Relaxed point defects in AlZr6N4 (Cmcm)

Each is one defect in a periodic cell, named by the atoms that it adds and removes. Nearby atoms may have rearranged, and its site needn't be the most stable one. Unless it was free, the lattice is the bulk crystal's, which may come from another functional.

Cu in place of one Al atom (Al9CuN40Zr60), relaxed in r2SCAN:
110
Lattice="-8.2929 -5.5147 0 0 -11.0293 0 0 -22.0586 17.3175" pbc="T T T"
Zr -6.631 -11.025 0.01
Zr -3.308 -11.028 0.012
Zr 0 -11.029 0.01
Zr -4.985 -5.513 0.012
Zr -1.662 -5.51 0.01
N -4.973 -9.501 0.65
N -3.32 -3.986 0.65
N 0 -3.983 0.644
N -6.637 -15.01 0.656
N -1.656 -9.496 0.656
Zr -4.967 -13.495 1.422
Zr -1.654 -13.49 1.435
Zr -6.639 -7.975 1.435
Zr -3.326 -7.981 1.422
Zr 0 -7.966 1.364
N -6.64 -12.071 2.067
N -3.309 -12.032 2.064
N 0 -12.024 2.068
N -1.653 -6.557 2.067
N -4.984 -6.517 2.064
Zr -6.65 -16.098 2.596
Zr -3.301 -16.136 2.569
Zr -4.992 -10.622 2.569
Zr -1.643 -10.584 2.596
Zr 0 -5.101 2.566
Al -6.637 -20.263 4.329
Zr -4.989 -18.087 4.329
Al -4.935 -14.751 4.329
Al -1.656 -14.749 4.329
Zr -6.687 -12.658 4.329
Zr -3.304 -12.572 4.329
Zr 0 -12.593 4.329
Cu 0 -9.281 4.329
Al -3.358 -9.236 4.329
Zr -1.606 -7.143 4.329
Zr -4.992 -21.651 6.09
Zr -6.65 -16.098 6.062
Zr -3.301 -16.136 6.09
Zr 0 -16.13 6.092
Zr -1.643 -10.584 6.062
N -6.64 -23.101 6.592
N -1.653 -17.586 6.592
N -4.984 -17.546 6.595
N -3.309 -12.032 6.595
N 0 -12.024 6.591
Zr -6.639 -19.004 7.223
Zr -3.326 -19.01 7.237
Zr -4.967 -13.495 7.237
Zr -1.654 -13.49 7.223
Zr 0 -18.995 7.295
N -4.973 -20.53 8.009
N -1.656 -20.525 8.003
N -6.637 -15.01 8.003
N -3.32 -15.016 8.009
N 0 -15.012 8.014
Zr -6.631 -22.054 8.649
Zr -3.308 -22.057 8.646
Zr -4.985 -16.542 8.646
Zr -1.662 -16.539 8.649
Zr 0 -11.029 8.648
N -4.974 -23.586 9.299
N -1.657 -23.588 9.29
N -6.635 -18.073 9.29
N -3.319 -18.071 9.299
N 0 -18.07 9.31
Zr -6.63 -25.112 10.078
Zr -3.314 -25.106 10.073
Zr -4.979 -19.591 10.073
Zr -1.663 -19.598 10.078
Zr 0 -14.072 10.074
N -4.974 -26.553 10.708
N -6.633 -21.035 10.707
N -3.319 -21.039 10.708
N 0 -21.04 10.709
N -1.66 -15.52 10.707
Zr -6.634 -27.995 11.219
Zr -4.972 -22.481 11.215
Zr -1.659 -22.48 11.219
Zr -3.321 -16.966 11.215
Zr 0 -16.964 11.212
Zr -6.631 -31.539 12.988
Al -4.977 -29.367 12.988
Zr -4.98 -26.019 12.988
Zr -1.662 -26.024 12.988
Al -3.316 -23.852 12.988
Al 0 -23.855 12.988
Al -6.635 -23.844 12.988
Zr -3.313 -20.504 12.988
Zr 0 -20.507 12.988
Al -1.658 -18.329 12.988
Zr -6.634 -27.995 14.757
Zr -3.321 -27.996 14.761
Zr 0 -27.993 14.765
Zr -4.972 -22.481 14.761
Zr -1.659 -22.48 14.757
N -6.633 -32.064 15.269
N -3.319 -32.068 15.268
N -4.974 -26.553 15.268
N -1.66 -26.549 15.269
N 0 -21.04 15.267
Zr -4.979 -30.621 15.903
Zr -1.663 -30.627 15.899
Zr -6.63 -25.112 15.899
Zr -3.314 -25.106 15.903
Zr 0 -25.101 15.903
N -4.974 -34.615 16.677
N -6.635 -29.102 16.686
N -3.319 -29.1 16.677
N 0 -29.1 16.667
N -1.657 -23.588 16.686

Cu in place of one Zr atom (Al10CuN40Zr59), relaxed in r2SCAN:
110
Lattice="-8.2929 -5.5147 0 0 -11.0293 0 0 -22.0586 17.3175" pbc="T T T"
Zr -6.629 -11.041 0.005
Zr -3.313 -11.037 0.026
Zr -4.976 -5.522 0.025
Zr -1.659 -5.527 0.004
N -8.291 -9.516 0.63
N -6.637 -15.046 0.666
N -4.969 -9.508 0.652
N -1.652 -9.531 0.666
N -3.32 -3.994 0.652
Zr -8.291 -13.523 1.434
Zr -4.98 -13.505 1.44
Zr -1.638 -13.501 1.361
Zr -6.65 -7.986 1.361
Zr -3.308 -7.991 1.441
N -8.29 -17.562 1.857
N -6.627 -12.057 2.07
N -3.32 -12.056 2.073
N -4.968 -6.542 2.072
N -1.662 -6.542 2.069
Zr -8.291 -10.644 2.548
Zr -6.686 -16.216 2.588
Zr -3.279 -16.099 2.61
Zr -1.602 -10.702 2.589
Zr -5.01 -10.585 2.61
Al -6.858 -20.047 4.313
Zr -4.937 -18.114 4.333
Al -8.291 -14.759 4.33
Al -5.021 -14.766 4.32
Al -1.431 -14.531 4.312
Zr -6.67 -12.599 4.334
Zr -3.351 -12.599 4.333
Al -3.267 -9.252 4.32
Zr -1.619 -7.084 4.334
Cu -8.289 -17.9 4.551
Zr -5.011 -21.597 6.045
Zr -3.277 -16.083 6.045
Zr -8.291 -21.654 6.096
Zr -6.661 -16.162 6.094
Zr -1.627 -10.648 6.093
N -6.629 -23.068 6.59
N -4.966 -17.551 6.587
N -1.66 -17.553 6.59
N -3.322 -12.036 6.587
N -8.291 -17.539 6.76
Zr -8.291 -24.529 7.231
Zr -3.313 -19.003 7.22
Zr -4.975 -13.487 7.22
Zr -6.648 -19 7.277
Zr -1.64 -13.484 7.277
N -8.291 -20.526 8.02
N -4.974 -20.521 8.006
N -1.655 -20.538 8.005
N -6.633 -15.024 8.005
N -3.314 -15.007 8.005
Zr -6.632 -22.053 8.648
Zr -3.321 -22.053 8.639
Zr -4.967 -16.539 8.64
Zr -1.656 -16.538 8.649
Zr -8.291 -27.538 8.715
N -8.291 -23.589 9.295
N -4.974 -23.585 9.288
N -1.662 -23.581 9.313
N -6.627 -18.067 9.312
N -3.315 -18.07 9.288
Zr -6.625 -25.102 10.071
Zr -3.318 -25.108 10.085
Zr -8.291 -19.59 10.09
Zr -4.971 -19.593 10.086
Zr -1.664 -19.587 10.071
N -4.972 -26.553 10.708
N -8.291 -26.538 10.744
N -6.635 -21.043 10.705
N -3.316 -21.038 10.707
N -1.653 -15.529 10.705
Zr -6.623 -27.992 11.231
Zr -8.291 -22.487 11.226
Zr -4.974 -22.483 11.212
Zr -1.666 -22.477 11.231
Zr -3.315 -16.968 11.213
Zr -6.62 -31.544 12.989
Al -8.291 -29.381 12.984
Al -4.967 -29.37 12.985
Zr -8.29 -26.006 12.986
Zr -4.962 -26.026 12.988
Zr -1.669 -26.029 12.989
Al -6.618 -23.852 12.987
Al -3.321 -23.855 12.985
Zr -3.327 -20.511 12.988
Al -1.671 -18.338 12.987
Zr -6.622 -27.996 14.742
Zr -1.667 -22.482 14.742
Zr -8.291 -33.525 14.75
Zr -3.315 -28.006 14.764
Zr -4.973 -22.492 14.765
N -8.291 -26.543 15.222
N -6.633 -32.08 15.268
N -3.315 -32.076 15.27
N -4.974 -26.561 15.269
N -1.655 -26.566 15.268
Zr -8.291 -30.63 15.882
Zr -4.965 -30.634 15.89
Zr -1.662 -30.625 15.905
Zr -6.627 -25.111 15.906
Zr -3.323 -25.12 15.891
N -8.291 -34.632 16.683
N -4.971 -34.627 16.688
N -6.625 -29.109 16.653
N -3.317 -29.113 16.688
N -1.663 -23.594 16.653
Zr -8.291 -27.544 17.257

Cu in place of one N atom (Al10CuN39Zr60), relaxed in r2SCAN:
110
Lattice="-8.2929 -5.5147 0 0 -11.0293 0 0 -22.0586 17.3175" pbc="T T T"
Zr -6.634 -11.027 0.005
Zr -3.317 -11.032 0.008
Zr -4.976 -5.518 0.008
Zr -1.659 -5.512 0.005
N -6.637 -15.016 0.643
N -4.976 -9.498 0.645
N -1.656 -9.502 0.643
N -3.317 -3.983 0.645
N 0 -3.988 0.642
Zr -4.974 -13.497 1.413
Zr -1.658 -13.5 1.424
Zr -6.635 -7.986 1.424
Zr -3.318 -7.982 1.413
Zr 0 -7.981 1.412
N 0 -12.053 2.049
N -6.633 -12.052 2.051
N -3.315 -12.052 2.058
N -4.978 -6.538 2.058
N -1.66 -6.538 2.051
Zr -6.637 -16.125 2.556
Zr -3.32 -16.122 2.562
Zr -4.973 -10.608 2.562
Zr -1.656 -10.61 2.556
Zr 0 -5.093 2.558
Al -6.645 -20.27 4.325
Zr -4.977 -18.108 4.321
Al -1.648 -14.755 4.325
Al -4.988 -14.746 4.317
Zr -6.632 -12.574 4.313
Zr -3.316 -12.593 4.321
Zr 0 -12.588 4.315
Al -3.305 -9.231 4.317
Al 0 -9.231 4.321
Zr -1.661 -7.059 4.313
Zr -4.962 -21.629 6.061
Zr -6.638 -16.132 6.071
Zr -3.331 -16.115 6.061
Zr 0 -16.135 6.103
Zr -1.655 -10.618 6.071
N -6.62 -23.068 6.577
N -4.971 -17.563 6.593
N -1.673 -17.554 6.577
N 0 -12.053 6.591
N -3.322 -12.048 6.593
Zr 0 -19.074 7.087
Zr -6.639 -19.007 7.22
Zr -3.292 -19.001 7.235
Zr -5.001 -13.487 7.235
Zr -1.654 -13.492 7.22
N -1.678 -20.567 8.01
N -4.949 -20.505 8.002
N -6.615 -15.053 8.01
N -3.344 -14.99 8.002
N 0 -14.958 7.992
Zr -3.331 -22.08 8.637
Zr -6.584 -21.961 8.616
Zr -4.962 -16.566 8.637
Zr -1.709 -16.446 8.616
Zr 0 -22.043 8.656
N -4.944 -23.589 9.295
N -1.66 -23.576 9.29
N -6.633 -18.061 9.29
N -3.349 -18.074 9.295
Cu 0 -18.085 9.405
Zr -6.54 -25.208 10.101
Zr -3.321 -25.097 10.084
Zr -1.753 -19.693 10.101
Zr -4.972 -19.582 10.084
Zr 0 -14.064 10.062
N -4.944 -26.603 10.724
N -3.349 -21.088 10.724
N 0 -21.094 10.718
N -6.624 -20.979 10.729
N -1.669 -15.465 10.729
Zr -6.624 -28.028 11.239
Zr -5.031 -22.486 11.206
Zr -1.669 -22.513 11.239
Zr -3.262 -16.971 11.206
Zr 0 -16.779 11.423
Zr -6.59 -31.469 13.033
Al -4.919 -29.337 12.992
Zr -4.954 -26.054 13
Zr -1.703 -25.955 13.033
Al -6.624 -23.892 13.004
Al -3.374 -23.822 12.992
Al 0 -23.843 13.001
Zr -3.339 -20.539 13
Zr 0 -20.534 12.99
Al -1.669 -18.378 13.004
Zr -6.628 -28.004 14.76
Zr -3.302 -27.995 14.779
Zr 0 -28 14.758
Zr -4.991 -22.48 14.779
Zr -1.665 -22.489 14.76
N -6.64 -32.061 15.27
N -3.32 -32.073 15.276
N -4.973 -26.558 15.276
N -1.653 -26.547 15.27
N 0 -21.048 15.264
Zr -4.972 -30.621 15.914
Zr -1.658 -30.631 15.902
Zr -6.635 -25.117 15.902
Zr -3.321 -25.106 15.914
Zr 0 -25.103 15.902
N -4.978 -34.622 16.678
N -6.632 -29.103 16.685
N -3.315 -29.108 16.678
N 0 -29.103 16.682
N -1.661 -23.588 16.685
Zr 0 -22.064 17.313
